Relaxed structures from a DFT study of Ti on W's site in free-standing monolayer 2H-WS2

They can include metastable forms and reference structures, such as a clean host or a free molecule. Learned potentials proposed many of the starting structures, and made any amorphous part.

A slab (S72TiW35, net moment 2 μB), relaxed in HSE06:
108
Lattice="18.9535 0 0 -9.4768 16.4142 0 0 0 19" pbc="T T F"
S 3.166 1.827 7.938
S 6.322 1.824 7.943
S 9.476 1.825 7.941
S 12.635 1.825 7.943
S -1.581 4.592 7.935
S 1.586 4.571 7.944
S 4.741 4.563 7.942
S 7.899 4.56 7.941
S 11.056 4.559 7.942
S 14.214 4.561 7.94
S -3.159 7.302 7.941
S 0.002 7.305 7.939
S 3.16 7.299 7.939
S 6.319 7.294 7.941
S 9.477 7.295 7.942
S 12.636 7.295 7.941
S -4.733 10.027 7.941
S -1.577 10.032 7.939
S 1.577 10.03 7.94
S 4.732 10.024 7.94
S 7.898 10.029 7.943
S 11.057 10.028 7.941
S -6.29 12.748 7.934
S 6.289 12.745 7.931
S -3.15 12.763 7.94
S -0.002 12.765 7.94
S 3.148 12.76 7.941
S -4.725 15.502 7.944
S -1.575 15.501 7.939
S 1.57 15.5 7.94
S 4.706 15.488 7.932
S 15.803 1.816 7.957
S -0.007 1.855 7.955
S 9.475 12.778 7.957
S -7.873 15.48 7.955
S 7.874 15.488 7.971
Ti 0.031 0.017 9.5
W 3.175 0.011 9.5
W 9.474 0 9.5
W 1.597 2.743 9.5
W 4.741 2.737 9.5
W 7.899 2.738 9.5
W 11.055 2.735 9.5
W 14.217 2.738 9.5
W -1.57 2.79 9.5
W -3.165 5.48 9.5
W 0 5.486 9.5
W 3.163 5.483 9.5
W 6.321 5.472 9.5
W 9.477 5.472 9.5
W 12.636 5.473 9.5
W -4.738 8.207 9.5
W -1.578 8.213 9.5
W 1.581 8.21 9.5
W 4.738 8.205 9.5
W 7.896 8.206 9.5
W 11.058 8.206 9.5
W -6.313 10.934 9.5
W -3.153 10.941 9.5
W 0 10.943 9.5
W 3.153 10.937 9.5
W 6.31 10.933 9.5
W 9.48 10.943 9.5
W 7.844 13.644 9.5
W -7.844 13.658 9.5
W -4.725 13.671 9.5
W -1.576 13.678 9.5
W 1.572 13.676 9.5
W 4.725 13.671 9.5
W -3.147 16.412 9.5
W 3.147 16.411 9.5
W 6.262 16.386 9.5
S 15.803 1.817 11.043
S -0.007 1.856 11.045
S 9.475 12.778 11.043
S -7.873 15.48 11.045
S 7.874 15.488 11.029
S 3.166 1.827 11.062
S 6.322 1.824 11.057
S 9.476 1.825 11.059
S 12.635 1.825 11.057
S -1.581 4.592 11.065
S 1.586 4.571 11.056
S 4.741 4.563 11.057
S 7.899 4.56 11.059
S 11.056 4.559 11.058
S 14.214 4.562 11.059
S -3.159 7.302 11.058
S 0.002 7.305 11.06
S 3.16 7.299 11.061
S 6.319 7.294 11.059
S 9.477 7.295 11.058
S 12.636 7.295 11.059
S -4.733 10.027 11.058
S -1.577 10.032 11.06
S 1.577 10.03 11.06
S 4.732 10.024 11.059
S 7.898 10.029 11.057
S 11.057 10.028 11.059
S -6.29 12.748 11.066
S 6.289 12.745 11.069
S -3.149 12.763 11.06
S -0.001 12.765 11.06
S 3.148 12.76 11.059
S -4.725 15.502 11.056
S -1.575 15.501 11.061
S 1.57 15.5 11.059
S 4.706 15.488 11.068

A slab (S72TiW35), relaxed in HSE06:
108
Lattice="18.9535 0 0 -9.4768 16.4142 0 0 0 19" pbc="T T F"
S 3.164 1.827 7.94
S 6.322 1.824 7.943
S 9.477 1.825 7.942
S 12.634 1.824 7.943
S -1.582 4.596 7.937
S 1.587 4.578 7.943
S 4.741 4.563 7.943
S 7.899 4.56 7.941
S 11.056 4.56 7.942
S 14.214 4.561 7.942
S -3.16 7.303 7.941
S 0.002 7.307 7.94
S 3.16 7.301 7.939
S 6.319 7.294 7.942
S 9.477 7.295 7.942
S 12.635 7.295 7.941
S -4.732 10.026 7.941
S -1.577 10.032 7.94
S 1.577 10.031 7.94
S 4.731 10.023 7.94
S 7.897 10.029 7.943
S 11.057 10.029 7.942
S -6.288 12.746 7.937
S 6.288 12.743 7.936
S -3.147 12.762 7.94
S -0.001 12.764 7.94
S 3.145 12.758 7.94
S -4.718 15.499 7.943
S -1.574 15.5 7.939
S 1.569 15.5 7.94
S 4.703 15.488 7.936
S 15.804 1.819 7.955
S -0.004 1.862 7.963
S 9.478 12.777 7.955
S -7.866 15.479 7.962
S 7.868 15.485 7.976
Ti 0.03 0.016 9.498
W 3.183 0.005 9.5
W 9.475 0 9.5
W 4.74 2.737 9.5
W 7.9 2.738 9.5
W 11.056 2.736 9.5
W 14.218 2.736 9.5
W -1.577 2.79 9.5
W 1.596 2.754 9.5
W -3.165 5.483 9.5
W 0.002 5.49 9.5
W 3.164 5.485 9.5
W 6.321 5.472 9.5
W 9.477 5.472 9.5
W 12.635 5.472 9.5
W -4.738 8.207 9.5
W -1.578 8.213 9.5
W 1.581 8.212 9.5
W 4.737 8.205 9.5
W 7.897 8.206 9.5
W 11.057 8.206 9.5
W -6.31 10.931 9.5
W -3.153 10.94 9.5
W 0 10.942 9.5
W 3.153 10.938 9.5
W 6.309 10.93 9.5
W 9.478 10.945 9.5
W 7.848 13.648 9.5
W -7.848 13.653 9.5
W -4.722 13.671 9.5
W -1.574 13.678 9.5
W 1.572 13.675 9.5
W 4.72 13.667 9.5
W -3.145 16.412 9.5
W 3.143 16.412 9.5
W 6.267 16.387 9.5
S 15.804 1.819 11.045
S -0.004 1.86 11.036
S 9.478 12.777 11.045
S -7.867 15.48 11.037
S 7.868 15.485 11.024
S 3.164 1.827 11.06
S 6.322 1.824 11.057
S 9.477 1.825 11.059
S 12.634 1.824 11.057
S -1.582 4.595 11.063
S 1.587 4.578 11.057
S 4.741 4.563 11.057
S 7.899 4.56 11.059
S 11.056 4.56 11.058
S 14.214 4.561 11.058
S -3.16 7.303 11.06
S 0.002 7.307 11.061
S 3.16 7.301 11.061
S 6.319 7.294 11.059
S 9.477 7.295 11.058
S 12.635 7.295 11.059
S -4.732 10.026 11.06
S -1.577 10.032 11.061
S 1.577 10.031 11.061
S 4.731 10.023 11.06
S 7.897 10.029 11.058
S 11.057 10.029 11.058
S -6.288 12.746 11.063
S 6.288 12.743 11.064
S -3.147 12.762 11.06
S -0.001 12.764 11.06
S 3.145 12.758 11.06
S -4.719 15.499 11.057
S -1.574 15.5 11.061
S 1.569 15.5 11.06
S 4.703 15.488 11.064

A slab (S72TiW35, charge +2), relaxed in HSE06:
108
Lattice="18.9535 0 0 -9.4768 16.4142 0 0 0 19" pbc="T T F"
S 6.321 1.829 7.943
S 9.481 1.827 7.938
S 12.629 1.822 7.941
S 15.783 1.83 7.939
S -1.59 4.58 7.948
S 1.583 4.609 7.935
S 4.746 4.563 7.94
S 7.899 4.557 7.941
S 11.052 4.562 7.938
S 14.213 4.566 7.941
S -3.163 7.305 7.935
S 0.001 7.313 7.937
S 3.162 7.302 7.941
S 6.317 7.295 7.937
S 9.479 7.295 7.941
S 12.635 7.289 7.938
S -4.727 10.02 7.939
S -1.575 10.028 7.937
S 1.575 10.033 7.936
S 4.733 10.025 7.941
S 7.898 10.022 7.94
S 11.053 10.026 7.943
S -6.275 12.73 7.928
S 6.276 12.738 7.934
S -3.143 12.757 7.941
S 0.005 12.764 7.937
S 3.144 12.757 7.937
S -4.686 15.483 7.929
S -1.565 15.497 7.939
S 1.569 15.5 7.935
S 4.715 15.501 7.948
S 3.149 1.809 7.958
S 0.013 1.872 7.969
S 9.484 12.783 7.958
S -7.862 15.482 7.991
S 7.863 15.467 7.969
W 6.338 0.002 9.5
W 9.479 0.002 9.5
W 15.778 0.007 9.5
Ti 18.907 0.028 9.5
W 4.728 2.735 9.5
W 7.904 2.732 9.5
W 11.056 2.741 9.5
W 14.21 2.738 9.5
W 17.36 2.746 9.5
W 1.578 2.812 9.5
W -3.167 5.493 9.5
W -0.002 5.496 9.5
W 3.173 5.479 9.5
W 6.321 5.476 9.5
W 9.475 5.472 9.5
W 12.631 5.468 9.5
W -1.581 8.209 9.5
W 1.58 8.218 9.501
W 4.74 8.206 9.5
W 7.894 8.201 9.5
W 11.062 8.203 9.5
W 14.213 8.203 9.5
W -3.148 10.934 9.5
W -0.001 10.943 9.5
W 3.149 10.936 9.5
W 6.318 10.927 9.5
W 12.644 10.924 9.5
W 9.472 10.952 9.5
W -7.82 13.632 9.5
W 7.829 13.641 9.5
W -4.722 13.669 9.5
W -1.567 13.672 9.5
W 1.576 13.678 9.5
W 4.716 13.668 9.5
W -6.239 16.371 9.5
W 3.136 16.41 9.5
S 3.149 1.809 11.043
S 0.013 1.872 11.032
S 9.484 12.783 11.042
S -7.862 15.482 11.009
S 7.863 15.467 11.031
S 6.321 1.828 11.058
S 9.481 1.827 11.062
S 12.629 1.822 11.059
S 15.783 1.83 11.062
S -1.59 4.58 11.053
S 1.583 4.609 11.066
S 4.746 4.563 11.061
S 7.899 4.557 11.06
S 11.052 4.562 11.063
S 14.213 4.566 11.059
S -3.163 7.305 11.065
S 0 7.313 11.064
S 3.162 7.302 11.06
S 6.318 7.295 11.064
S 9.479 7.295 11.06
S 12.635 7.289 11.062
S -4.727 10.02 11.061
S -1.575 10.028 11.063
S 1.575 10.033 11.065
S 4.734 10.025 11.06
S 7.898 10.022 11.061
S 11.053 10.026 11.058
S -6.275 12.73 11.072
S 6.276 12.739 11.066
S -3.143 12.757 11.06
S 0.005 12.764 11.063
S 3.144 12.757 11.064
S -4.686 15.483 11.071
S -1.565 15.497 11.061
S 1.569 15.5 11.066
S 4.715 15.501 11.053

A slab (S72TiW35, charge -1, net moment 1 μB), relaxed in r2SCAN+rVV10:
108
Lattice="19.0199 0 0 -9.5099 16.4717 0 0 0 19" pbc="T T F"
S 3.167 1.827 7.943
S 6.342 1.829 7.939
S 9.511 1.829 7.938
S 12.681 1.829 7.939
S 15.857 1.826 7.944
S -1.587 4.599 7.936
S 1.589 4.598 7.936
S 4.756 4.576 7.939
S 7.926 4.575 7.938
S 11.096 4.575 7.939
S 14.266 4.575 7.939
S -3.169 7.327 7.936
S 0.001 7.332 7.935
S 3.171 7.327 7.936
S 6.341 7.32 7.938
S 9.511 7.32 7.939
S 12.681 7.32 7.938
S -4.748 10.062 7.936
S -1.582 10.067 7.936
S 1.584 10.067 7.936
S 4.75 10.062 7.936
S 7.925 10.065 7.939
S 11.097 10.065 7.939
S -6.321 12.797 7.936
S -3.159 12.805 7.935
S 0.001 12.808 7.936
S 3.161 12.805 7.936
S 6.323 12.796 7.937
S 9.511 12.815 7.943
S -4.733 15.547 7.936
S 4.734 15.547 7.937
S -1.578 15.553 7.936
S 1.58 15.553 7.936
S 0.001 1.861 7.957
S -7.897 15.54 7.956
S 7.899 15.54 7.957
Ti 0.002 -0.001 9.5
W 4.753 2.743 9.5
W 7.926 2.744 9.5
W 11.096 2.744 9.5
W 14.269 2.743 9.5
W -1.586 2.776 9.5
W 1.59 2.774 9.499
W -3.172 5.502 9.5
W 0.001 5.508 9.5
W 3.174 5.502 9.5
W 6.341 5.49 9.5
W 9.511 5.49 9.501
W 12.681 5.49 9.5
W -4.752 8.236 9.5
W -1.583 8.241 9.5
W 1.586 8.241 9.5
W 4.754 8.236 9.5
W 7.926 8.235 9.501
W 11.097 8.235 9.5
W -6.33 10.972 9.5
W -3.164 10.978 9.5
W 0.001 10.981 9.5
W 3.166 10.978 9.5
W 6.331 10.972 9.5
W 9.511 10.983 9.5
W -7.9 13.707 9.5
W -4.739 13.717 9.5
W -1.579 13.723 9.5
W 1.581 13.722 9.5
W 4.741 13.717 9.5
W 7.902 13.708 9.5
W -6.312 16.46 9.499
W -3.157 16.467 9.5
W 0.001 16.469 9.5
W 3.159 16.467 9.5
W 6.313 16.457 9.5
S 0.001 1.861 11.042
S -7.897 15.54 11.043
S 7.899 15.54 11.043
S 3.167 1.827 11.056
S 6.341 1.828 11.061
S 9.511 1.829 11.062
S 12.681 1.829 11.062
S 15.857 1.826 11.056
S -1.587 4.599 11.063
S 1.589 4.598 11.063
S 4.755 4.576 11.061
S 7.926 4.574 11.062
S 11.096 4.575 11.062
S 14.267 4.575 11.062
S -3.169 7.327 11.064
S 0.001 7.331 11.064
S 3.171 7.327 11.064
S 6.341 7.32 11.062
S 9.511 7.32 11.062
S 12.681 7.32 11.062
S -4.748 10.062 11.064
S -1.582 10.067 11.064
S 1.584 10.067 11.064
S 4.75 10.062 11.065
S 7.925 10.065 11.062
S 11.097 10.065 11.061
S -6.321 12.797 11.063
S -3.159 12.805 11.064
S 0.001 12.808 11.064
S 3.161 12.805 11.065
S 6.323 12.796 11.064
S 9.511 12.816 11.057
S -4.733 15.547 11.063
S 4.734 15.547 11.064
S -1.578 15.553 11.064
S 1.58 15.553 11.064

A slab (S72TiW35, charge -1, net moment 1 μB), relaxed in HSE06:
108
Lattice="18.9535 0 0 -9.4768 16.4142 0 0 0 19" pbc="T T F"
S 3.156 1.821 7.947
S 6.319 1.823 7.943
S 9.477 1.824 7.942
S 12.636 1.823 7.943
S 15.802 1.819 7.95
S -1.582 4.584 7.941
S 1.583 4.58 7.941
S 4.738 4.561 7.943
S 7.898 4.559 7.942
S 11.057 4.559 7.943
S 14.216 4.56 7.943
S -3.159 7.302 7.941
S 0.001 7.306 7.94
S 3.159 7.302 7.94
S 6.318 7.295 7.943
S 9.477 7.295 7.943
S 12.636 7.295 7.943
S -4.733 10.028 7.94
S -1.578 10.032 7.94
S 1.578 10.032 7.94
S 4.733 10.027 7.94
S 7.896 10.03 7.943
S 11.057 10.031 7.944
S -6.302 12.754 7.942
S -3.151 12.762 7.94
S 0 12.764 7.94
S 3.15 12.761 7.94
S 6.302 12.753 7.942
S 9.478 12.77 7.947
S -4.719 15.495 7.941
S -1.574 15.499 7.94
S 1.573 15.499 7.941
S 4.716 15.492 7.941
S 0 1.855 7.964
S -7.872 15.487 7.961
S 7.87 15.487 7.964
W 4.737 2.735 9.5
W 7.898 2.736 9.5
W 11.056 2.735 9.5
W 14.219 2.734 9.5
W -1.58 2.77 9.5
W 1.585 2.762 9.5
W -3.162 5.484 9.5
W 0.001 5.489 9.5
W 3.162 5.483 9.5
W 6.318 5.472 9.5
W 9.477 5.471 9.5
W 12.636 5.472 9.5
W -4.737 8.209 9.5
W -1.579 8.213 9.5
W 1.58 8.213 9.5
W 4.737 8.208 9.5
W 7.897 8.207 9.5
W 11.057 8.206 9.5
W -6.309 10.935 9.5
W -3.154 10.94 9.5
W 0 10.943 9.5
W 3.154 10.94 9.5
W 6.309 10.934 9.5
W 9.476 10.945 9.5
W -7.877 13.659 9.5
W -4.725 13.671 9.5
W -1.575 13.676 9.5
W 1.575 13.675 9.5
W 4.723 13.669 9.5
W 7.877 13.661 9.5
Ti -9.468 16.409 9.501
W -6.291 16.407 9.5
W -3.148 16.41 9.5
W -0.001 16.412 9.5
W 3.147 16.411 9.5
W 6.288 16.398 9.5
S 0 1.855 11.037
S -7.872 15.487 11.04
S 7.87 15.487 11.036
S 3.156 1.821 11.054
S 6.319 1.823 11.056
S 9.477 1.824 11.057
S 12.636 1.823 11.057
S 15.802 1.819 11.051
S -1.582 4.584 11.06
S 1.583 4.58 11.059
S 4.738 4.561 11.056
S 7.898 4.559 11.057
S 11.057 4.559 11.057
S 14.216 4.56 11.057
S -3.159 7.303 11.059
S 0.001 7.306 11.06
S 3.159 7.302 11.06
S 6.318 7.295 11.057
S 9.477 7.295 11.057
S 12.636 7.295 11.057
S -4.733 10.028 11.06
S -1.578 10.032 11.059
S 1.577 10.032 11.059
S 4.733 10.027 11.06
S 7.896 10.03 11.057
S 11.057 10.03 11.057
S -6.302 12.754 11.059
S -3.151 12.762 11.06
S 0 12.764 11.059
S 3.15 12.76 11.06
S 6.302 12.752 11.059
S 9.478 12.77 11.054
S -4.719 15.495 11.059
S -1.574 15.499 11.06
S 1.573 15.499 11.059
S 4.715 15.492 11.06

A slab (S72TiW35, charge -2), relaxed in r2SCAN+rVV10:
108
Lattice="19.0199 0 0 -9.5099 16.4717 0 0 0 19" pbc="T T F"
S 0 1.84 7.941
S 3.167 1.827 7.942
S 6.339 1.827 7.94
S 9.51 1.828 7.939
S 12.681 1.827 7.939
S 15.854 1.827 7.942
S -1.584 4.583 7.935
S 1.584 4.583 7.935
S 4.752 4.575 7.939
S 7.924 4.574 7.939
S 11.096 4.574 7.939
S 14.268 4.575 7.939
S -3.168 7.324 7.937
S 0 7.325 7.937
S 3.168 7.324 7.937
S 6.338 7.321 7.939
S 9.51 7.322 7.939
S 12.682 7.322 7.939
S -4.751 10.066 7.937
S -1.583 10.067 7.936
S 1.584 10.066 7.937
S 4.751 10.066 7.937
S 7.923 10.068 7.94
S 11.097 10.068 7.94
S -6.332 12.807 7.936
S -3.166 12.808 7.937
S 0 12.809 7.936
S 3.166 12.809 7.937
S 6.333 12.808 7.936
S 9.51 12.815 7.942
S -7.915 15.551 7.942
S -4.747 15.551 7.935
S -1.582 15.552 7.937
S 1.583 15.553 7.937
S 4.749 15.552 7.935
S 7.916 15.551 7.941
Ti 0 -0.001 9.499
W 4.753 2.743 9.5
W 7.925 2.743 9.5
W 11.096 2.743 9.5
W 14.268 2.744 9.5
W -1.588 2.76 9.5
W 1.589 2.76 9.5
W -3.166 5.498 9.5
W 0 5.498 9.5
W 3.166 5.497 9.5
W 6.338 5.491 9.5
W 9.51 5.49 9.5
W 12.682 5.491 9.5
W -4.752 8.237 9.5
W -1.584 8.24 9.5
W 1.584 8.239 9.5
W 4.751 8.238 9.5
W 7.924 8.237 9.5
W 11.096 8.237 9.5
W -6.332 10.98 9.5
W -3.166 10.979 9.5
W 0 10.981 9.5
W 3.166 10.98 9.5
W 6.332 10.98 9.5
W 9.51 10.984 9.5
W -7.914 13.715 9.5
W -4.747 13.722 9.5
W -1.581 13.723 9.5
W 1.582 13.723 9.5
W 4.748 13.722 9.5
W 7.915 13.715 9.5
W -6.324 16.466 9.5
W -3.165 16.464 9.5
W 0 16.467 9.5
W 3.166 16.464 9.5
W 6.325 16.466 9.5
S 0 1.839 11.058
S 3.167 1.827 11.057
S 6.339 1.827 11.061
S 9.51 1.828 11.061
S 12.681 1.827 11.06
S 15.854 1.828 11.057
S -1.584 4.583 11.064
S 1.584 4.583 11.065
S 4.752 4.575 11.061
S 7.924 4.574 11.061
S 11.096 4.574 11.061
S 14.268 4.576 11.06
S -3.168 7.324 11.063
S 0 7.325 11.063
S 3.168 7.324 11.063
S 6.338 7.321 11.061
S 9.51 7.322 11.061
S 12.682 7.322 11.061
S -4.751 10.065 11.063
S -1.583 10.067 11.063
S 1.584 10.066 11.063
S 4.751 10.066 11.063
S 7.923 10.068 11.06
S 11.097 10.068 11.06
S -6.332 12.807 11.065
S -3.165 12.808 11.063
S 0.001 12.809 11.063
S 3.166 12.808 11.063
S 6.333 12.808 11.064
S 9.51 12.815 11.058
S -7.916 15.551 11.058
S -4.748 15.552 11.065
S -1.582 15.552 11.063
S 1.583 15.552 11.063
S 4.749 15.551 11.065
S 7.917 15.551 11.058

A slab (S72TiW35, charge -2), relaxed in HSE06:
108
Lattice="18.9535 0 0 -9.4768 16.4142 0 0 0 19" pbc="T T F"
S 0 1.83 7.947
S 3.157 1.822 7.946
S 6.318 1.821 7.943
S 9.477 1.822 7.943
S 12.637 1.821 7.944
S 15.797 1.822 7.947
S -1.579 4.566 7.94
S 1.579 4.566 7.94
S 4.736 4.56 7.943
S 7.897 4.559 7.943
S 11.058 4.559 7.944
S 14.218 4.56 7.944
S -3.157 7.298 7.941
S 0 7.299 7.941
S 3.157 7.298 7.941
S 6.316 7.296 7.943
S 9.477 7.296 7.943
S 12.637 7.296 7.943
S -4.735 10.031 7.941
S -1.578 10.032 7.941
S 1.578 10.032 7.941
S 4.735 10.031 7.942
S 7.895 10.033 7.944
S 11.058 10.033 7.944
S -6.312 12.763 7.94
S -3.155 12.764 7.941
S 0 12.765 7.941
S 3.156 12.765 7.942
S 6.312 12.764 7.941
S 9.477 12.769 7.947
S -7.892 15.499 7.947
S -4.733 15.498 7.94
S -1.577 15.499 7.941
S 1.578 15.499 7.942
S 4.733 15.498 7.941
S 7.891 15.499 7.948
Ti 0 0 9.5
W -1.585 2.749 9.5
W 1.585 2.749 9.499
W 4.738 2.735 9.499
W 7.898 2.734 9.499
W 11.056 2.734 9.5
W 14.216 2.735 9.5
W -3.156 5.478 9.5
W 0 5.478 9.5
W 3.156 5.478 9.499
W 6.316 5.472 9.499
W 9.477 5.471 9.5
W 12.637 5.472 9.5
W -4.735 8.209 9.5
W -1.578 8.211 9.5
W 1.578 8.211 9.5
W 4.735 8.209 9.5
W 7.896 8.208 9.5
W 11.058 8.208 9.5
W -6.311 10.942 9.5
W -3.155 10.942 9.5
W 0 10.943 9.5
W 3.155 10.942 9.5
W 6.31 10.942 9.5
W 9.477 10.944 9.5
W -7.888 13.667 9.5
W -4.732 13.675 9.5
W -1.577 13.675 9.5
W 1.577 13.676 9.5
W 4.732 13.675 9.501
W 7.889 13.667 9.501
W -6.303 16.412 9.499
W -3.154 16.408 9.499
W 0 16.411 9.5
W 3.155 16.408 9.501
W 6.303 16.412 9.501
S 0 1.83 11.052
S 3.157 1.822 11.053
S 6.317 1.821 11.055
S 9.477 1.822 11.056
S 12.636 1.821 11.056
S 15.797 1.823 11.054
S -1.579 4.566 11.059
S 1.579 4.566 11.059
S 4.736 4.56 11.055
S 7.896 4.559 11.055
S 11.057 4.559 11.056
S 14.218 4.561 11.056
S -3.157 7.298 11.058
S 0 7.299 11.058
S 3.157 7.298 11.058
S 6.316 7.296 11.056
S 9.477 7.296 11.056
S 12.637 7.296 11.056
S -4.735 10.031 11.058
S -1.578 10.032 11.058
S 1.578 10.031 11.058
S 4.735 10.03 11.058
S 7.895 10.032 11.056
S 11.058 10.032 11.056
S -6.312 12.764 11.06
S -3.155 12.764 11.058
S 0 12.764 11.058
S 3.155 12.764 11.058
S 6.312 12.764 11.06
S 9.477 12.769 11.054
S -7.891 15.499 11.052
S -4.733 15.499 11.059
S -1.578 15.499 11.058
S 1.577 15.499 11.058
S 4.733 15.498 11.06
S 7.892 15.499 11.053

A slab (S72TiW35, charge +2, net moment 2 μB), relaxed in rev-vdW-DF2:
108
Lattice="19.0394 0 0 -9.5197 16.4886 0 0 0 19" pbc="T T F"
S 3.171 1.83 7.932
S 6.352 1.834 7.924
S 9.52 1.834 7.921
S 12.688 1.834 7.925
S 15.871 1.829 7.932
S -1.593 4.617 7.922
S 1.594 4.617 7.922
S 4.765 4.584 7.924
S 7.935 4.581 7.923
S 11.106 4.581 7.923
S 14.276 4.583 7.924
S -3.175 7.339 7.921
S 0 7.345 7.92
S 3.176 7.339 7.92
S 6.349 7.327 7.921
S 9.52 7.326 7.923
S 12.692 7.327 7.921
S -4.752 10.069 7.921
S -1.584 10.078 7.92
S 1.584 10.078 7.92
S 4.752 10.069 7.92
S 7.933 10.07 7.924
S 11.107 10.07 7.924
S -6.319 12.8 7.923
S -3.159 12.816 7.92
S 0 12.821 7.92
S 3.159 12.816 7.92
S 6.319 12.8 7.922
S 9.52 12.827 7.932
S -4.725 15.56 7.923
S -1.576 15.569 7.921
S 1.577 15.569 7.921
S 4.725 15.559 7.922
S 0.001 1.87 7.957
S -7.9 15.554 7.956
S 7.901 15.553 7.958
W 6.365 0.002 9.5
W 9.52 0.001 9.5
W 12.675 0.001 9.5
W 4.756 2.746 9.5
W 7.938 2.749 9.5
W 11.103 2.748 9.5
W 14.285 2.745 9.5
W -1.589 2.796 9.499
W 1.591 2.795 9.499
W -3.183 5.511 9.5
W 0.001 5.519 9.5
W 3.184 5.512 9.5
W 6.349 5.499 9.5
W 9.52 5.496 9.5
W 12.691 5.499 9.5
W -4.761 8.243 9.5
W 4.761 8.243 9.5
W 7.932 8.24 9.5
W 11.108 8.24 9.5
W -1.587 8.252 9.5
W 1.588 8.252 9.5
W -6.338 10.975 9.5
W -3.166 10.988 9.5
W 0 10.992 9.5
W 3.167 10.988 9.5
W 6.339 10.975 9.5
W 9.52 10.997 9.5
W -7.894 13.714 9.499
W -4.74 13.729 9.5
W -1.579 13.737 9.5
W 1.579 13.737 9.5
W 4.741 13.729 9.5
W 7.894 13.713 9.499
Ti -9.517 16.487 9.499
W -6.304 16.469 9.499
W 6.303 16.466 9.499
S 0.001 1.869 11.04
S -7.9 15.554 11.042
S 7.901 15.553 11.041
S 3.17 1.83 11.067
S 6.352 1.834 11.076
S 9.52 1.833 11.08
S 12.689 1.834 11.075
S 15.871 1.829 11.066
S -1.593 4.617 11.077
S 1.594 4.616 11.077
S 4.765 4.583 11.076
S 7.935 4.581 11.078
S 11.106 4.581 11.078
S 14.276 4.583 11.076
S -3.175 7.339 11.079
S 0.001 7.345 11.08
S 3.176 7.339 11.079
S 6.348 7.327 11.08
S 9.52 7.326 11.078
S 12.692 7.327 11.08
S -4.752 10.069 11.08
S -1.584 10.078 11.08
S 1.584 10.078 11.08
S 4.752 10.069 11.079
S 7.933 10.071 11.076
S 11.107 10.071 11.076
S -6.319 12.801 11.077
S -3.159 12.816 11.08
S 0 12.821 11.08
S 3.159 12.816 11.08
S 6.319 12.8 11.077
S 9.52 12.828 11.067
S -4.725 15.561 11.077
S -1.576 15.569 11.079
S 1.577 15.569 11.079
S 4.725 15.56 11.077

A slab (S72TiW35, charge +1, net moment 1 μB), relaxed in rev-vdW-DF2:
108
Lattice="19.0394 0 0 -9.5197 16.4886 0 0 0 19" pbc="T T F"
S 3.169 1.825 7.934
S 6.35 1.834 7.926
S 9.522 1.834 7.922
S 12.688 1.831 7.925
S 15.864 1.834 7.929
S -1.593 4.609 7.929
S 1.592 4.618 7.923
S 4.765 4.584 7.924
S 7.935 4.579 7.923
S 11.104 4.582 7.923
S 14.278 4.585 7.925
S -3.176 7.339 7.92
S 0.001 7.346 7.92
S 3.176 7.337 7.922
S 6.347 7.328 7.922
S 9.521 7.327 7.924
S 12.692 7.325 7.922
S -4.75 10.069 7.921
S -1.583 10.076 7.921
S 1.583 10.079 7.921
S 4.754 10.07 7.922
S 7.932 10.07 7.925
S 11.106 10.073 7.926
S -6.316 12.798 7.921
S -3.159 12.816 7.922
S 0.002 12.822 7.921
S 3.159 12.815 7.92
S 6.317 12.801 7.924
S 9.523 12.831 7.935
S -4.721 15.559 7.921
S -1.575 15.568 7.921
S 1.576 15.57 7.92
S 4.731 15.564 7.929
S 0.005 1.871 7.958
S 7.902 15.549 7.958
S -7.9 15.554 7.964
W 6.366 0 9.5
W 9.52 0.001 9.5
Ti 19.031 0.005 9.5
W 4.754 2.747 9.5
W 7.937 2.747 9.5
W 14.28 2.748 9.5
W -1.594 2.778 9.5
W 1.588 2.797 9.5
W 11.106 2.751 9.5
W -3.182 5.515 9.5
W 0 5.521 9.5
W 3.184 5.509 9.5
W 6.35 5.499 9.5
W 9.519 5.497 9.5
W 12.69 5.496 9.5
W -4.761 8.244 9.5
W -1.587 8.249 9.5
W 4.76 8.244 9.5
W 7.932 8.24 9.5
W 11.109 8.241 9.5
W 1.588 8.253 9.5
W -6.337 10.975 9.5
W -3.165 10.987 9.5
W -0.001 10.993 9.5
W 3.166 10.987 9.5
W 6.341 10.977 9.5
W 9.517 10.998 9.5
W -7.887 13.709 9.5
W -4.742 13.73 9.5
W -1.578 13.736 9.5
W 1.582 13.738 9.5
W 4.738 13.728 9.5
W 7.892 13.715 9.501
W -6.296 16.464 9.5
W 3.153 16.487 9.5
W 6.317 16.48 9.501
S 0.005 1.871 11.043
S 7.902 15.55 11.043
S -7.9 15.554 11.036
S 3.169 1.826 11.065
S 6.349 1.834 11.074
S 9.522 1.834 11.077
S 12.688 1.832 11.075
S 15.864 1.834 11.071
S -1.593 4.61 11.072
S 1.592 4.618 11.077
S 4.765 4.584 11.075
S 7.935 4.579 11.076
S 11.104 4.582 11.077
S 14.278 4.585 11.075
S -3.176 7.339 11.08
S 0.001 7.346 11.079
S 3.176 7.337 11.078
S 6.347 7.328 11.078
S 9.521 7.327 11.076
S 12.692 7.326 11.077
S -4.75 10.069 11.079
S -1.583 10.076 11.079
S 1.583 10.078 11.079
S 4.754 10.07 11.078
S 7.932 10.07 11.076
S 11.106 10.073 11.074
S -6.315 12.798 11.079
S -3.159 12.816 11.078
S 0.002 12.822 11.079
S 3.159 12.815 11.08
S 6.317 12.801 11.077
S 9.524 12.831 11.066
S -4.721 15.559 11.079
S -1.576 15.568 11.078
S 1.576 15.57 11.08
S 4.731 15.564 11.072
